Relaxed structures from a DFT study of P on O's site in HfZrO4 (P21)

They can include metastable forms and reference structures, such as a clean host or a free molecule. Learned potentials proposed many of the starting structures, and made any amorphous part.

A periodic cell (Hf32O127PZr32, charge +1), relaxed in r2SCAN:
192
Lattice="10.1016 -10.1551 -0.0009 -10.1016 -10.1551 0.0009 -10.097 0 -10.5312" pbc="T T T"
Hf -19.178 -10.156 -10.48
Hf -13.978 -15.228 -10.383
Hf -8.951 -15.163 -10.409
Hf -8.908 -10.155 -10.36
Hf -3.871 -10.152 -10.37
Hf -13.979 -5.079 -10.352
Hf -8.921 -5.067 -10.359
Hf -13.958 -10.159 -10.35
O -7.894 -16.982 -9.86
O -2.9 -11.994 -9.862
O -7.92 -1.786 -9.89
O -7.896 -11.971 -9.829
O -12.925 -11.946 -9.828
O -12.946 -6.889 -9.839
O -7.889 -6.865 -9.833
O -2.87 -6.885 -9.846
O -10.279 -8.875 -9.353
O -0.268 -8.802 -9.368
O -5.256 -13.962 -9.319
O -10.291 -13.907 -9.332
O -0.325 -11.46 -9.259
O -15.358 -8.902 -9.274
O -5.237 -8.872 -9.321
O -10.271 -3.798 -9.327
O -5.223 -3.805 -9.343
O -10.34 -16.395 -9.197
O -5.232 -16.505 -9.127
O -15.28 -11.448 -9.109
O -10.258 -11.401 -9.122
O -5.24 -11.416 -9.13
O -10.274 -6.339 -9.136
O -5.23 -6.332 -9.13
O -7.976 -14.582 -8.596
O -12.986 -14.539 -8.624
O -2.883 -14.533 -8.611
O -12.986 -9.453 -8.596
O -7.928 -9.454 -8.606
O -2.901 -9.476 -8.608
O -7.919 -4.346 -8.621
Zr -8.916 -17.484 -8.146
Zr -13.921 -12.725 -8.064
Zr -8.905 -12.682 -8.057
Zr -3.868 -12.684 -8.078
P 1.77 -9.8 -8.085
Zr -13.93 -7.579 -8.067
Zr -8.9 -7.604 -8.073
Zr -3.873 -7.595 -8.072
Zr -8.868 -2.448 -8.092
Zr -1.198 -10.198 -7.812
Zr -11.303 -15.191 -7.72
Zr -6.217 -15.209 -7.723
Zr -11.26 -10.145 -7.732
Zr -6.214 -10.14 -7.73
Zr -6.235 -5.054 -7.73
Zr -11.241 -5.044 -7.741
Zr -16.048 -10.216 -7.605
O -7.2 -17.043 -7.164
O -12.211 -12.019 -7.201
O -7.182 -11.992 -7.196
O -2.151 -11.982 -7.211
O -12.23 -6.906 -7.193
O -7.184 -6.921 -7.196
O -2.141 -6.911 -7.194
O -7.048 -2.022 -7.192
O 0.679 -9.082 -6.949
O -9.902 -13.984 -6.665
O -4.852 -13.952 -6.666
O -9.892 -8.881 -6.681
O -4.82 -8.885 -6.658
O -9.872 -3.788 -6.675
O -4.824 -3.826 -6.652
O -14.835 -8.855 -6.587
O -9.921 -16.554 -6.458
O -4.838 -16.483 -6.478
O -9.873 -11.427 -6.468
O -4.829 -11.411 -6.461
O -4.831 -6.352 -6.463
O -9.883 -6.336 -6.475
O -14.844 -11.454 -6.417
O 0.183 -11.433 -6.443
O -7.242 -14.478 -5.966
O -2.176 -14.48 -5.978
O -7.22 -9.417 -5.956
O -2.067 -9.386 -6.014
O -2.193 -4.343 -5.959
O -12.245 -9.443 -5.945
O -7.195 -4.409 -5.919
O 3.056 -9.497 -5.807
Hf -6.185 -17.763 -5.412
Hf -11.252 -12.688 -5.43
Hf -6.202 -12.677 -5.44
Hf -1.149 -12.696 -5.438
Hf -11.257 -7.608 -5.443
Hf -6.204 -7.614 -5.434
Hf -1.245 -7.564 -5.383
Hf -6.187 -2.58 -5.42
Hf -8.906 -15.241 -5.096
Hf -3.856 -15.218 -5.108
Hf 1.291 -10.216 -5.052
Hf -8.908 -10.148 -5.102
Hf -3.83 -10.135 -5.11
Hf -8.915 -5.074 -5.103
Hf -3.887 -5.063 -5.09
Hf -13.923 -10.133 -5.038
O -2.839 -17.022 -4.575
O 2.23 -12.007 -4.559
O -7.873 -11.944 -4.564
O -2.809 -11.911 -4.567
O -7.891 -6.892 -4.565
O 2.227 -6.879 -4.568
O -2.857 -6.853 -4.55
O -2.807 -1.784 -4.54
O -0.104 -8.871 -4.214
O -0.181 -13.95 -4.066
O -5.233 -13.939 -4.07
O -10.272 -8.878 -4.081
O -5.214 -8.88 -4.06
O -0.176 -3.811 -4.076
O 4.888 -8.852 -4.008
O -5.235 -3.818 -4.038
O -5.22 -16.475 -3.875
O -0.176 -16.493 -3.88
O -10.262 -11.425 -3.885
O -5.193 -11.391 -3.861
O 4.898 -11.416 -3.852
O -5.222 -6.346 -3.854
O -0.179 -6.347 -3.861
O -0.125 -11.417 -3.84
O -7.939 -14.535 -3.357
O -2.881 -14.499 -3.361
O -2.832 -9.393 -3.389
O -2.873 -19.565 -3.333
O 2.156 -14.551 -3.323
O -7.934 -9.453 -3.321
O 2.166 -9.477 -3.3
O -2.88 -4.368 -3.347
Zr -3.878 -17.734 -2.793
Zr -8.908 -12.697 -2.818
Zr -3.86 -12.676 -2.8
Zr 1.211 -12.696 -2.776
Zr -8.907 -7.593 -2.814
Zr -3.884 -7.611 -2.768
Zr 1.203 -7.613 -2.812
Zr -3.864 -2.541 -2.788
Zr -6.229 -15.213 -2.471
Zr -1.179 -15.21 -2.49
Zr -11.29 -10.159 -2.508
Zr -6.239 -10.16 -2.457
Zr -1.166 -10.157 -2.49
Zr 3.904 -10.139 -2.45
Zr -6.232 -5.082 -2.452
Zr -1.177 -5.076 -2.468
O -2.164 -17.026 -1.944
O -7.194 -11.989 -1.939
O -2.151 -11.963 -1.93
O 2.91 -11.981 -1.918
O -7.189 -6.933 -1.913
O -2.155 -6.915 -1.934
O 2.905 -6.911 -1.933
O -2.169 -1.829 -1.927
O -4.864 -13.953 -1.413
O 0.176 -13.947 -1.407
O -9.956 -8.876 -1.447
O -4.892 -8.893 -1.379
O 0.17 -8.885 -1.448
O 5.252 -8.87 -1.382
O -4.863 -3.812 -1.387
O 0.181 -3.814 -1.412
O -9.927 -11.449 -1.27
O -4.86 -16.486 -1.208
O 0.213 -16.485 -1.226
O -4.855 -11.42 -1.184
O 0.207 -11.417 -1.192
O 5.249 -11.414 -1.201
O -4.853 -6.355 -1.187
O 0.209 -6.35 -1.206
O -2.199 -14.477 -0.709
O 2.847 -14.469 -0.706
O -2.206 -9.418 -0.714
O 2.863 -9.408 -0.69
O 7.9 -9.419 -0.715
O -2.203 -4.37 -0.703
O 2.853 -4.329 -0.715
O -7.304 -9.417 -0.6
Hf -1.205 -17.737 -0.209
Hf -6.229 -12.696 -0.165
Hf -1.167 -12.669 -0.17
Hf 3.889 -12.684 -0.167
Hf -1.164 -7.616 -0.186
Hf 3.88 -7.609 -0.163
Hf -1.204 -2.57 -0.19
Hf -6.222 -7.63 -0.15

A periodic cell (Hf32O127PZr32, charge +3), relaxed in r2SCAN:
192
Lattice="10.1016 -10.1551 -0.0009 -10.1016 -10.1551 0.0009 -10.097 0 -10.5312" pbc="T T T"
Hf -19.657 -10.081 -10.508
Hf -13.951 -15.256 -10.371
Hf -8.919 -15.21 -10.357
Hf -8.907 -10.145 -10.351
Hf -8.918 -5.075 -10.363
Hf -13.927 -10.165 -10.325
Hf -3.857 -10.165 -10.345
Hf -13.979 -5.057 -10.341
O -7.922 -17.118 -9.776
O -12.896 -11.952 -9.827
O -7.88 -11.953 -9.822
O -2.881 -12.011 -9.835
O -12.936 -6.87 -9.813
O -2.875 -6.906 -9.831
O -7.865 -6.839 -9.813
O -7.802 -1.629 -9.803
P -17.605 -10.228 -9.363
O -10.274 -13.929 -9.318
O -5.243 -13.949 -9.304
O -15.313 -8.851 -9.255
O -10.281 -8.868 -9.327
O -5.235 -8.88 -9.307
O -10.263 -3.782 -9.317
O -5.197 -3.834 -9.348
O -0.26 -11.416 -9.156
O -0.277 -8.758 -9.234
O -5.233 -16.478 -9.136
O -10.304 -16.429 -9.137
O -15.23 -11.468 -9.094
O -10.247 -11.4 -9.119
O -5.216 -11.409 -9.116
O -10.26 -6.326 -9.125
O -5.213 -6.349 -9.112
O -12.969 -14.556 -8.619
O -7.952 -14.558 -8.591
O -2.879 -14.533 -8.6
O -12.989 -9.458 -8.561
O -2.908 -9.485 -8.574
O -7.921 -9.436 -8.602
O -7.903 -4.281 -8.629
Zr -13.881 -12.749 -8.057
Zr -8.897 -12.675 -8.054
Zr -13.919 -7.567 -8.058
Zr -8.9 -7.599 -8.055
Zr -9.005 -17.624 -8.005
Zr -3.862 -12.676 -8.045
Zr -3.862 -7.614 -8.034
Zr -8.935 -2.554 -7.987
Zr -11.278 -15.183 -7.703
Zr -6.231 -15.207 -7.716
Zr -11.244 -10.14 -7.715
Zr -6.216 -10.143 -7.723
Zr -1.211 -10.135 -7.667
Zr -11.272 -5.07 -7.726
Zr -6.223 -5.075 -7.738
Zr -15.971 -10.192 -7.515
O -7.212 -17.09 -7.194
O -12.199 -12.009 -7.187
O -7.182 -11.992 -7.179
O -2.143 -11.979 -7.167
O -12.222 -6.912 -7.172
O -7.194 -6.897 -7.166
O -2.129 -6.91 -7.18
O -7.182 -1.792 -7.193
O -4.852 -13.956 -6.658
O -9.886 -8.869 -6.667
O 0.259 -8.881 -6.68
O -9.905 -3.796 -6.655
O -4.871 -3.82 -6.68
O -9.899 -13.948 -6.646
O -4.849 -8.882 -6.642
O -9.897 -16.472 -6.469
O -4.861 -16.48 -6.482
O -9.859 -11.407 -6.455
O 0.213 -11.418 -6.467
O -14.791 -8.828 -6.525
O -9.884 -6.33 -6.454
O -4.84 -6.349 -6.451
O -14.834 -11.471 -6.395
O -4.839 -11.417 -6.445
O 2.906 -9.413 -6.073
O -7.234 -14.488 -5.958
O -2.181 -14.488 -5.958
O -7.26 -4.322 -5.97
O -2.207 -4.311 -5.962
O -12.222 -9.455 -5.908
O -7.229 -9.409 -5.93
O -2.171 -9.405 -5.933
Hf -6.206 -17.746 -5.425
Hf -11.24 -12.676 -5.423
Hf -6.202 -12.694 -5.431
Hf -1.164 -12.69 -5.415
Hf -11.25 -7.613 -5.42
Hf -6.202 -7.614 -5.419
Hf -1.168 -7.607 -5.408
Hf -6.22 -2.573 -5.422
Hf -8.904 -15.219 -5.081
Hf -3.862 -15.226 -5.101
Hf -8.899 -10.152 -5.084
Hf 1.218 -10.151 -5.097
Hf -3.869 -10.147 -5.085
Hf -8.919 -5.076 -5.079
Hf -3.866 -5.089 -5.08
Hf -13.907 -10.129 -5.007
O -2.849 -17.04 -4.56
O 2.222 -11.956 -4.573
O -2.83 -11.945 -4.555
O 2.214 -6.876 -4.571
O -7.852 -11.934 -4.525
O -7.878 -6.867 -4.535
O -2.84 -6.889 -4.543
O -2.778 -1.747 -4.505
O -5.223 -13.951 -4.057
O -0.177 -13.952 -4.054
O -10.257 -8.885 -4.074
O -0.172 -8.886 -4.075
O -5.245 -3.821 -4.062
O -0.177 -3.807 -4.059
O -5.237 -8.896 -4.047
O 4.842 -8.866 -4.017
O -5.237 -16.479 -3.877
O -0.181 -16.494 -3.857
O -10.243 -11.432 -3.873
O -0.149 -11.409 -3.87
O 4.891 -11.422 -3.852
O -0.163 -6.35 -3.871
O -5.202 -11.418 -3.843
O -5.218 -6.362 -3.834
O 2.192 -9.449 -3.377
O -2.902 -19.557 -3.285
O -7.932 -14.528 -3.343
O -2.876 -14.527 -3.344
O 2.173 -14.538 -3.325
O -2.9 -9.461 -3.314
O -2.887 -4.379 -3.339
O -7.928 -9.454 -3.224
Zr -3.9 -17.718 -2.791
Zr -8.893 -12.71 -2.795
Zr -3.809 -12.692 -2.804
Zr 1.206 -12.674 -2.79
Zr -8.9 -7.575 -2.812
Zr -3.866 -7.635 -2.767
Zr 1.205 -7.618 -2.793
Zr -3.886 -2.549 -2.789
Zr -11.332 -10.2 -2.566
Zr -6.231 -15.226 -2.472
Zr -1.159 -15.198 -2.465
Zr -6.2 -10.215 -2.503
Zr -1.16 -10.147 -2.471
Zr -6.229 -5.088 -2.451
Zr -1.173 -5.095 -2.482
Zr 3.897 -10.141 -2.447
O -2.182 -17.039 -1.904
O -7.187 -11.995 -1.88
O -2.113 -11.998 -1.928
O 2.912 -11.992 -1.918
O -2.146 -6.928 -1.924
O 2.91 -6.906 -1.921
O -2.197 -1.854 -1.92
O -7.2 -6.959 -1.846
O -10.014 -8.815 -1.494
O -4.841 -13.965 -1.404
O 0.214 -13.95 -1.389
O 0.191 -8.887 -1.404
O 5.294 -8.884 -1.367
O -4.867 -3.816 -1.39
O 0.186 -3.84 -1.402
O -9.98 -11.507 -1.283
O -4.993 -8.899 -1.35
O -4.864 -16.487 -1.202
O 0.207 -16.479 -1.195
O -4.81 -11.43 -1.189
O 0.222 -11.409 -1.2
O 5.245 -11.417 -1.189
O 0.213 -6.356 -1.198
O -4.823 -6.346 -1.182
O -2.172 -14.501 -0.691
O 2.876 -14.524 -0.674
O -2.211 -9.401 -0.696
O 2.867 -9.399 -0.708
O -2.197 -4.379 -0.7
O 2.855 -4.295 -0.704
O 8.063 -9.542 -0.604
O -7.365 -9.55 -0.33
Hf -1.222 -17.678 -0.19
Hf -6.099 -12.759 -0.208
Hf -1.13 -12.679 -0.164
Hf 3.89 -12.688 -0.155
Hf -1.156 -7.61 -0.17
Hf -1.247 -2.62 -0.186
Hf 3.894 -7.617 -0.147
Hf -6.167 -7.534 -0.105

A periodic cell (Hf32O127PZr32, atomic moments summing to 0.7 μB), relaxed in r2SCAN:
192
Lattice="10.1016 -10.1551 -0.0009 -10.1016 -10.1551 0.0009 -10.097 0 -10.5312" pbc="T T T"
Hf -19.194 -10.174 -10.52
Hf -13.982 -15.234 -10.384
Hf -8.946 -15.19 -10.384
Hf -13.956 -10.158 -10.37
Hf -8.926 -10.138 -10.36
Hf -3.873 -10.15 -10.361
Hf -13.992 -5.071 -10.354
Hf -8.924 -5.047 -10.353
O -7.979 -1.901 -9.964
O -2.906 -11.992 -9.865
O -2.879 -6.886 -9.853
O -7.918 -17.001 -9.817
O -12.925 -11.951 -9.837
O -7.899 -11.946 -9.838
O -12.952 -6.875 -9.832
O -7.9 -6.865 -9.839
O -0.257 -8.811 -9.377
O -5.257 -13.956 -9.326
O -10.295 -13.912 -9.334
O -0.32 -11.42 -9.251
O -15.327 -8.891 -9.293
O -10.299 -8.861 -9.331
O -5.245 -8.875 -9.329
O -10.289 -3.784 -9.326
O -5.232 -3.814 -9.349
O -10.35 -16.414 -9.175
O -5.244 -16.499 -9.124
O -15.272 -11.458 -9.13
O -10.271 -11.391 -9.134
O -5.241 -11.413 -9.124
O -10.282 -6.322 -9.134
O -5.233 -6.339 -9.127
O -12.991 -14.543 -8.629
O -7.969 -14.534 -8.604
O -2.89 -14.527 -8.609
O -13.008 -9.46 -8.583
O -2.889 -9.459 -8.61
O -7.943 -9.437 -8.609
O -7.935 -4.358 -8.612
P -8.108 -19.93 -8.29
Zr -8.98 -17.562 -8.059
Zr -13.916 -12.747 -8.067
Zr -8.913 -12.662 -8.067
Zr -3.856 -12.671 -8.068
Zr -13.937 -7.563 -8.068
Zr -8.911 -7.586 -8.07
Zr -3.865 -7.605 -8.064
Zr -8.857 -2.42 -8.115
Zr -1.144 -10.114 -7.763
Zr -11.293 -15.175 -7.716
Zr -6.236 -15.204 -7.726
Zr -11.27 -10.13 -7.731
Zr -6.229 -10.134 -7.736
Zr -6.24 -5.055 -7.732
Zr -11.245 -5.017 -7.738
Zr -15.964 -10.224 -7.626
O -7.232 -17.016 -7.151
O -12.221 -12.007 -7.206
O -7.197 -11.979 -7.197
O -2.144 -11.963 -7.209
O -12.237 -6.893 -7.193
O -7.2 -6.912 -7.193
O -2.155 -6.887 -7.196
O -7.046 -2.022 -7.207
O -9.911 -13.93 -6.665
O -4.863 -13.945 -6.672
O -9.904 -8.857 -6.675
O -4.863 -8.878 -6.667
O -9.876 -3.753 -6.679
O -4.837 -3.836 -6.663
O -14.834 -8.838 -6.568
O 0.199 -8.808 -6.649
O -4.856 -16.477 -6.479
O -9.941 -16.437 -6.455
O -9.889 -11.395 -6.477
O -4.847 -11.407 -6.464
O 0.197 -11.384 -6.473
O -4.847 -6.354 -6.461
O -9.896 -6.313 -6.473
O -14.833 -11.475 -6.396
O -7.25 -14.467 -5.964
O -2.185 -14.469 -5.976
O -7.242 -9.408 -5.96
O -2.188 -9.396 -5.977
O -2.208 -4.311 -5.964
O 2.969 -9.46 -5.877
O -12.252 -9.435 -5.939
O -7.209 -4.4 -5.923
Hf -1.156 -12.667 -5.458
Hf -6.217 -17.757 -5.424
Hf -11.26 -12.668 -5.437
Hf -6.214 -12.672 -5.44
Hf -11.267 -7.595 -5.442
Hf -6.22 -7.606 -5.436
Hf -1.184 -7.602 -5.427
Hf -6.218 -2.574 -5.419
Hf -8.917 -15.212 -5.09
Hf -3.867 -15.212 -5.113
Hf -8.922 -10.136 -5.103
Hf -3.866 -10.139 -5.103
Hf 1.205 -10.133 -5.089
Hf -8.928 -5.055 -5.104
Hf -3.879 -5.083 -5.092
Hf -13.931 -10.129 -5.028
O -2.852 -17.02 -4.579
O 2.204 -11.96 -4.585
O -7.897 -11.942 -4.576
O -2.839 -11.936 -4.575
O -7.904 -6.877 -4.561
O -2.857 -6.876 -4.557
O 2.2 -6.872 -4.565
O -2.808 -1.77 -4.527
O -5.242 -13.943 -4.076
O -0.196 -13.938 -4.072
O -10.293 -8.868 -4.079
O -5.246 -8.875 -4.06
O -0.193 -8.868 -4.065
O -5.235 -3.816 -4.05
O -0.192 -3.795 -4.075
O 4.856 -8.859 -4.019
O -5.233 -16.478 -3.879
O -0.187 -16.48 -3.877
O -10.275 -11.413 -3.89
O -5.228 -11.403 -3.861
O -0.163 -11.399 -3.873
O -0.178 -6.335 -3.862
O 4.883 -11.414 -3.848
O -5.236 -6.346 -3.85
O -2.894 -14.51 -3.357
O -2.895 -19.558 -3.329
O -7.944 -14.522 -3.348
O 2.154 -14.523 -3.335
O 2.145 -9.453 -3.322
O -7.95 -9.445 -3.325
O -2.895 -9.44 -3.339
O -2.888 -4.37 -3.345
Zr -3.891 -17.729 -2.795
Zr -8.917 -12.69 -2.823
Zr -3.865 -12.67 -2.809
Zr 1.19 -12.67 -2.807
Zr -8.921 -7.587 -2.816
Zr -3.88 -7.61 -2.784
Zr 1.184 -7.598 -2.791
Zr -3.879 -2.538 -2.791
Zr -6.234 -15.216 -2.477
Zr -1.185 -15.202 -2.483
Zr -11.313 -10.157 -2.513
Zr -6.243 -10.149 -2.459
Zr -1.175 -10.133 -2.478
Zr 3.874 -10.134 -2.459
Zr -6.242 -5.076 -2.456
Zr -1.183 -5.075 -2.471
O -7.201 -11.989 -1.951
O -2.173 -17.029 -1.945
O -2.155 -11.97 -1.935
O 2.895 -11.983 -1.928
O -7.213 -6.921 -1.903
O -2.159 -6.914 -1.925
O 2.903 -6.912 -1.933
O -2.187 -1.826 -1.925
O -9.969 -8.877 -1.457
O -4.869 -13.954 -1.421
O 0.18 -13.945 -1.412
O -4.901 -8.884 -1.381
O 0.178 -8.871 -1.399
O 5.239 -8.87 -1.391
O -4.875 -3.809 -1.395
O 0.175 -3.811 -1.412
O -9.954 -11.457 -1.294
O -4.864 -16.487 -1.211
O 0.199 -16.488 -1.219
O -4.861 -11.418 -1.195
O 0.201 -11.404 -1.209
O 5.234 -11.411 -1.199
O -4.87 -6.351 -1.181
O 0.202 -6.335 -1.198
O -2.203 -14.48 -0.708
O 2.843 -14.479 -0.7
O -2.201 -9.404 -0.699
O 2.851 -9.404 -0.695
O 7.894 -9.42 -0.719
O -2.212 -4.362 -0.703
O 2.862 -4.356 -0.718
O -7.31 -9.424 -0.636
Hf -1.211 -17.738 -0.2
Hf -6.234 -12.712 -0.181
Hf -1.165 -12.672 -0.183
Hf 3.877 -12.681 -0.167
Hf -1.166 -7.597 -0.172
Hf 3.874 -7.607 -0.164
Hf -1.212 -2.561 -0.18
Hf -6.25 -7.626 -0.139

A periodic cell (Hf32O127PZr32, charge +2, atomic moments summing to 0.7 μB), relaxed in r2SCAN:
192
Lattice="10.1016 -10.1551 -0.0009 -10.1016 -10.1551 0.0009 -10.097 0 -10.5312" pbc="T T T"
Hf -19.129 -10.207 -10.468
Hf -13.982 -15.252 -10.387
Hf -8.954 -15.175 -10.4
Hf -13.941 -10.166 -10.386
Hf -3.874 -10.151 -10.364
Hf -8.926 -10.147 -10.35
Hf -13.983 -5.075 -10.347
Hf -8.929 -5.054 -10.349
O -2.877 -6.91 -9.855
O -7.905 -16.981 -9.819
O -12.908 -11.95 -9.825
O -7.897 -11.961 -9.826
O -2.882 -11.97 -9.843
O -12.952 -6.888 -9.822
O -7.896 -6.857 -9.832
O -7.891 -1.74 -9.835
O -10.17 -18.983 -9.329
O -5.264 -13.96 -9.32
O -10.295 -13.91 -9.32
O -15.351 -8.918 -9.315
O -10.306 -8.866 -9.326
O -5.236 -8.882 -9.331
O -10.282 -3.779 -9.319
O -5.229 -3.83 -9.346
O -10.39 -16.405 -9.203
O -15.234 -11.504 -9.17
O -0.257 -11.423 -9.197
O -5.236 -16.511 -9.115
O -10.264 -11.392 -9.117
O -5.235 -11.413 -9.128
O -10.279 -6.326 -9.134
O -5.236 -6.346 -9.13
O -12.996 -14.564 -8.626
O -7.997 -14.584 -8.58
O -2.892 -14.523 -8.607
O -13.04 -9.483 -8.573
O -7.936 -9.436 -8.612
O -2.863 -9.443 -8.614
O -7.929 -4.325 -8.617
Zr -8.955 -17.43 -8.082
Zr -13.887 -12.771 -8.065
Zr -8.916 -12.665 -8.052
Zr -3.875 -12.678 -8.065
Zr -13.94 -7.59 -8.062
Zr -8.911 -7.598 -8.062
Zr -3.869 -7.595 -8.068
Zr -8.883 -2.451 -8.054
Zr -15.965 -10.29 -7.756
Zr -11.302 -15.165 -7.705
Zr -6.227 -15.192 -7.728
Zr -1.2 -10.171 -7.745
Zr -11.273 -10.136 -7.728
Zr -6.228 -10.137 -7.728
P 1.825 -9.632 -7.692
Zr -6.241 -5.057 -7.737
Zr -11.256 -5.042 -7.742
O -12.212 -12.015 -7.198
O -7.194 -11.989 -7.191
O -2.165 -11.977 -7.195
O -12.248 -6.905 -7.192
O -7.205 -6.903 -7.188
O -2.143 -6.901 -7.19
O -7.059 -1.967 -7.216
O -7.2 -17.009 -7.139
O -4.86 -13.944 -6.658
O -9.916 -8.868 -6.667
O -4.851 -8.879 -6.666
O 0.281 -8.883 -6.677
O -9.895 -3.787 -6.672
O -4.851 -3.822 -6.656
O -9.912 -13.934 -6.647
O -14.977 -8.862 -6.603
O -4.835 -16.47 -6.468
O -9.942 -16.444 -6.454
O -9.895 -11.397 -6.458
O -4.849 -11.406 -6.458
O -9.903 -6.33 -6.47
O -4.844 -6.346 -6.463
O -14.852 -11.45 -6.445
O 0.14 -11.445 -6.401
O 2.674 -9.564 -6.214
O -7.241 -14.475 -5.956
O -2.191 -14.494 -5.974
O -12.297 -9.413 -5.956
O -7.244 -9.409 -5.957
O -2.161 -9.398 -5.963
O -2.218 -4.31 -5.966
O -7.23 -4.37 -5.934
Hf -6.173 -17.675 -5.413
Hf -11.261 -12.669 -5.419
Hf -6.217 -12.671 -5.43
Hf -1.198 -12.727 -5.424
Hf -11.269 -7.601 -5.437
Hf -6.22 -7.607 -5.435
Hf -1.216 -7.583 -5.412
Hf -6.224 -2.572 -5.424
Hf -8.917 -15.204 -5.081
Hf -3.866 -15.2 -5.095
Hf -8.922 -10.139 -5.091
Hf -3.874 -10.138 -5.092
Hf -8.929 -5.076 -5.098
Hf -3.893 -5.07 -5.088
Hf -13.951 -10.136 -5.049
Hf 1.066 -10.231 -4.943
O -2.86 -17.023 -4.565
O 2.195 -11.971 -4.552
O -7.899 -11.947 -4.561
O -2.854 -11.941 -4.563
O -7.902 -6.884 -4.556
O -2.85 -6.867 -4.553
O 2.2 -6.882 -4.577
O -2.828 -1.768 -4.54
O -0.193 -13.96 -4.058
O -5.247 -13.943 -4.06
O -10.303 -8.878 -4.069
O -5.248 -8.871 -4.058
O 4.807 -8.872 -4.075
O -0.197 -3.799 -4.062
O -0.239 -8.879 -4.039
O -5.245 -3.809 -4.048
O -5.246 -16.479 -3.888
O -0.191 -16.496 -3.872
O -10.278 -11.417 -3.863
O -5.237 -11.397 -3.85
O 4.87 -11.414 -3.867
O -5.229 -6.341 -3.851
O -0.175 -6.34 -3.863
O -0.192 -11.437 -3.805
O 2.177 -9.437 -3.401
O -2.918 -19.576 -3.325
O -7.947 -14.522 -3.342
O -2.891 -14.509 -3.35
O 2.155 -14.542 -3.326
O -7.95 -9.451 -3.308
O -2.907 -9.442 -3.329
O -2.891 -4.365 -3.343
Zr -3.877 -17.738 -2.795
Zr -8.919 -12.689 -2.81
Zr -3.875 -12.67 -2.796
Zr 1.203 -12.718 -2.765
Zr -8.921 -7.596 -2.805
Zr -3.883 -7.607 -2.777
Zr 1.183 -7.591 -2.792
Zr -3.873 -2.534 -2.793
Zr -6.241 -15.21 -2.462
Zr -1.191 -15.226 -2.474
Zr -11.309 -10.149 -2.493
Zr -6.242 -10.146 -2.452
Zr 3.881 -10.141 -2.455
Zr -6.231 -5.077 -2.453
Zr -1.187 -5.068 -2.465
Zr -1.208 -10.132 -2.431
O -2.166 -17.061 -1.921
O -7.223 -11.97 -1.908
O -2.175 -11.961 -1.909
O 2.896 -11.974 -1.921
O -7.205 -6.925 -1.9
O -2.158 -6.914 -1.921
O 2.894 -6.904 -1.93
O -2.17 -1.83 -1.921
O -4.875 -13.956 -1.411
O 0.169 -13.963 -1.401
O -9.944 -8.894 -1.431
O -4.896 -8.883 -1.381
O 0.189 -8.876 -1.398
O 5.24 -8.874 -1.405
O -4.871 -3.805 -1.388
O 0.172 -3.798 -1.402
O -4.869 -16.494 -1.219
O 0.204 -16.503 -1.215
O -9.931 -11.432 -1.239
O -4.866 -11.422 -1.195
O 0.199 -11.418 -1.187
O 5.244 -11.409 -1.205
O -4.859 -6.345 -1.183
O 0.204 -6.33 -1.203
O -2.205 -14.488 -0.705
O 2.836 -14.465 -0.702
O -2.194 -9.395 -0.684
O 2.845 -9.407 -0.715
O 7.921 -9.431 -0.687
O -2.207 -4.357 -0.692
O 2.84 -4.322 -0.713
O -7.296 -9.406 -0.572
Hf -1.182 -17.766 -0.179
Hf -6.229 -12.713 -0.173
Hf -1.165 -12.68 -0.171
Hf 3.882 -12.678 -0.167
Hf -1.156 -7.587 -0.167
Hf 3.869 -7.614 -0.163
Hf -1.211 -2.56 -0.168
Hf -6.234 -7.608 -0.147
